Relaxed structures: R-3m Sr2NBr(10-14) on P4mm BaTiO3(210)

1 cell of Sr2NBr(10-14) on 1 of BaTiO3(210), with [1-210] along [001]; the film is strained by +3.7% and +2.9% in the plane and −1.4% along its normal. The learned potential PET-MAD placed the film on the substrate, for up to three pairs of terminations. DFT then relaxed up to 6 Å on each side of the interface, with the rest of the substrate held and the rest of the film rigid, and the same atoms of each slab alone.

The interface (11 Ba, 7 Br, 7 N, 33 O, 14 Sr and 11 Ti atoms), relaxed in r2SCAN+rVV10:
83
Lattice="4.0379 0 0 0 8.891 0 0 0 51.2" pbc="T T F"
O 1.963 1.147 6.61
Ba 4.011 5.435 6.742
O 3.969 2.899 7.398
O 1.975 7.042 7.464
Ti 2.055 2.573 7.587
Ba 0.012 0.02 8.042
O 1.955 4.552 8.197
O 1.974 1.81 9.249
Ti 2.047 6.312 9.173
O 3.962 6.265 9.205
Ba 0.009 3.605 10.144
O 1.954 8.04 10.091
Ti 2.115 0.859 11.01
O 3.939 0.886 10.971
O 1.971 5.321 11.011
O 1.974 2.667 11.88
Ba 0.013 7.113 11.88
O 1.974 0 12.77
Ti 2.087 4.446 12.77
O 3.953 4.446 12.77
Ba 0.013 1.778 13.659
O 1.974 6.224 13.659
O 1.974 3.556 14.548
Ti 2.087 8.002 14.548
O 3.953 8.002 14.548
O 1.974 0.889 15.437
Ba 0.013 5.335 15.437
Ti 2.087 2.667 16.326
O 3.953 2.667 16.326
O 1.974 7.113 16.326
Ba 0.013 0 17.215
O 1.974 4.446 17.215
O 1.974 1.778 18.104
Ti 2.087 6.224 18.104
O 3.953 6.224 18.104
Ba 0.013 3.556 18.993
O 1.974 8.002 18.993
Ti 2.087 0.889 19.882
O 3.953 0.889 19.882
O 1.974 5.335 19.882
Ba 0.01 7.107 20.74
O 1.976 2.69 20.805
O 1.967 0.048 21.618
Ti 2.09 4.396 21.695
O 3.956 4.461 21.7
Ba 0.002 1.778 22.541
O 1.973 6.238 22.545
Ti 2.061 7.9 23.401
O 3.974 8.027 23.424
O 1.984 3.676 23.497
O 1.982 0.883 24.294
Ba 0.006 5.303 24.332
O 1.968 7.293 25.125
Ti 1.999 2.334 25.33
O 4.01 2.721 25.299
Sr 4.025 8.7 25.88
N 1.993 1.617 27.042
Br 1.999 5.276 27.337
Sr 4.014 3.031 27.753
Sr 1.995 1.105 29.917
Br 4.013 7.344 30.078
N 4.012 2.806 30.274
Sr 1.995 4.685 30.47
Sr 4.014 3.008 32.787
Br 1.992 0.312 33.027
N 1.993 4.759 33.028
Sr 4.01 6.506 33.262
Sr 1.995 4.868 35.633
Br 4.011 2.172 35.873
N 4.012 6.619 35.874
Sr 1.991 8.366 36.108
Sr 4.014 6.728 38.479
Br 1.992 4.032 38.719
N 1.993 8.479 38.719
Sr 4.01 1.335 38.954
Sr 1.995 8.593 41.365
N 4.004 1.439 41.565
Br 4.004 5.942 41.563
Sr 1.979 3.219 41.727
Sr 4.002 1.638 44.157
N 1.981 3.465 44.181
Sr 4.002 5.017 44.551
Br 1.982 7.857 44.581

The strained slab of R-3m Sr2NBr(10-14) alone (7 Br, 7 N and 14 Sr atoms), relaxed in r2SCAN+rVV10:
28
Lattice="4.0379 0 0 0 8.891 0 0 0 30.72" pbc="T T F"
Br 1.986 5.427 6.641
Sr 4.012 8.284 6.707
N 1.99 0.947 7.076
Sr 4.011 2.766 7.096
Sr 1.992 1.185 9.519
N 4.01 2.971 9.668
Br 4.009 7.353 9.66
Sr 1.992 4.706 9.87
Sr 4.013 3.065 12.275
Br 1.99 0.369 12.515
N 1.992 4.816 12.516
Sr 4.009 6.563 12.75
Sr 1.994 4.925 15.121
Br 4.009 2.229 15.361
N 4.011 6.676 15.362
Sr 1.99 8.423 15.596
Sr 4.013 6.785 17.966
Br 1.99 4.089 18.206
N 1.992 8.536 18.207
Sr 4.008 1.392 18.442
Sr 1.993 8.65 20.853
N 4.002 1.496 21.053
Br 4.002 6 21.05
Sr 1.977 3.277 21.215
Sr 4 1.695 23.644
N 1.979 3.523 23.669
Sr 4 5.074 24.039
Br 1.98 7.915 24.069

The interface (11 Ba, 7 Br, 7 N, 33 O, 14 Sr and 11 Ti atoms), relaxed in r2SCAN+rVV10:
83
Lattice="4.0379 0 0 0 8.891 0 0 0 51.84" pbc="T T F"
O 3.878 2.6 6.563
Ti 2.057 2.871 6.995
O 1.995 7.292 7.007
Ba 4.03 8.812 7.644
O 1.975 4.438 7.742
O 1.952 1.781 8.397
Ti 2.083 6.333 8.451
O 3.945 6.262 8.677
Ba 0.004 3.646 9.584
O 1.95 8.058 9.554
O 3.93 0.906 10.347
Ti 2.094 0.82 10.485
O 1.968 5.273 10.498
O 1.96 2.625 11.27
Ba 0.011 7.054 11.266
O 1.974 0 12.198
Ti 2.087 4.446 12.198
O 3.953 4.446 12.198
Ba 0.013 1.778 13.087
O 1.974 6.224 13.087
O 1.974 3.556 13.976
Ti 2.087 8.002 13.976
O 3.953 8.002 13.976
O 1.974 0.889 14.865
Ba 0.013 5.335 14.865
Ti 2.087 2.667 15.755
O 3.953 2.667 15.755
O 1.974 7.113 15.755
Ba 0.013 0 16.644
O 1.974 4.446 16.644
O 1.974 1.778 17.533
Ti 2.087 6.224 17.533
O 3.953 6.224 17.533
Ba 0.013 3.556 18.422
O 1.974 8.002 18.422
Ti 2.087 0.889 19.311
O 3.953 0.889 19.311
O 1.974 5.335 19.311
O 1.972 2.689 20.19
Ba 0.011 7.143 20.227
Ti 2.108 4.478 21.043
O 1.973 0.034 21.076
O 3.943 4.456 21.11
Ba 0.008 1.728 21.948
O 1.959 6.195 21.994
O 1.971 3.532 22.834
O 3.955 7.97 22.884
Ti 2.056 7.936 22.953
O 1.944 0.806 23.91
Ba 0.014 5.314 23.887
Ti 2.081 2.75 24.478
O 3.941 2.515 24.58
O 1.977 7.144 24.631
O 1.938 4.208 25.51
Ba 4.011 8.758 25.461
Sr 1.986 5.563 27.492
Br 4.008 2.373 27.966
N 4.012 7.218 28.06
Sr 1.991 8.887 28.504
Sr 4.009 7.084 30.639
Br 1.989 4.453 30.741
N 1.99 0.005 30.947
Sr 4.009 1.792 31.131
Sr 1.991 0.134 33.476
N 4.008 1.885 33.717
Br 4.006 6.329 33.716
Sr 1.987 3.632 33.952
Sr 4.01 1.994 36.322
N 1.989 3.745 36.563
Br 1.987 8.189 36.562
Sr 4.006 5.492 36.797
Sr 1.991 3.854 39.168
Br 4.006 1.158 39.408
N 4.008 5.605 39.408
Sr 1.987 7.352 39.643
Sr 4.01 5.719 42.054
Br 1.98 3.068 42.252
N 1.981 7.456 42.254
Sr 3.993 0.345 42.416
Sr 1.978 7.655 44.846
N 3.995 0.591 44.87
Sr 1.978 2.143 45.24
Br 3.996 4.984 45.27
